Relaxed crystal structures

RbIr4Sb12 (Im-3), relaxed in r2SCAN:
{"group": "Im-3", "cell": {"a": 9.416}, "sites": [["Rb", "2a", 0, 0, 0], ["Ir", "8c", 0.25, 0.25, 0.25], ["Sb", "24g", 0, 0.1559, 0.3432]]}

RbPd4Sb12 (Im-3), relaxed in r2SCAN:
{"group": "Im-3", "cell": {"a": 9.591}, "sites": [["Rb", "2a", 0, 0, 0], ["Pd", "8c", 0.25, 0.25, 0.25], ["Sb", "24g", 0, 0.1559, 0.3491]]}

NaIr4Sb12 (Im-3), relaxed in r2SCAN:
{"group": "Im-3", "cell": {"a": 9.38}, "sites": [["Na", "2a", 0, 0, 0], ["Ir", "8c", 0.25, 0.25, 0.25], ["Sb", "24g", 0, 0.1538, 0.3391]]}

CsPd4Sb12 (Im-3), relaxed in r2SCAN:
{"group": "Im-3", "cell": {"a": 9.614}, "sites": [["Cs", "2a", 0, 0, 0], ["Pd", "8c", 0.25, 0.25, 0.25], ["Sb", "24g", 0, 0.1564, 0.3502]]}

KRh4Sb12 (Im-3), relaxed in r2SCAN:
{"group": "Im-3", "cell": {"a": 9.384}, "sites": [["K", "2a", 0, 0, 0], ["Rh", "8c", 0.25, 0.25, 0.25], ["Sb", "24g", 0, 0.1564, 0.3428]]}

CsRh4Sb12 (Im-3), relaxed in r2SCAN:
{"group": "Im-3", "cell": {"a": 9.425}, "sites": [["Cs", "2a", 0, 0, 0], ["Rh", "8c", 0.25, 0.25, 0.25], ["Sb", "24g", 0, 0.1572, 0.3449]]}

Rh4SnSb12 (Im-3), relaxed in r2SCAN:
{"group": "Im-3", "cell": {"a": 9.372}, "sites": [["Rh", "8c", 0.25, 0.25, 0.25], ["Sn", "2a", 0, 0, 0], ["Sb", "24g", 0, 0.1536, 0.3368]]}

KCo4Sb12 (Im-3), relaxed in r2SCAN:
{"group": "Im-3", "cell": {"a": 9.151}, "sites": [["K", "2a", 0, 0, 0], ["Co", "8c", 0.25, 0.25, 0.25], ["Sb", "24g", 0, 0.1606, 0.3382]]}

KCo4Sb12 (Im-3), relaxed in PBEsol:
{"group": "Im-3", "cell": {"a": 9.065}, "sites": [["K", "2a", 0, 0, 0], ["Co", "8c", 0.25, 0.25, 0.25], ["Sb", "24g", 0, 0.1619, 0.337]]}
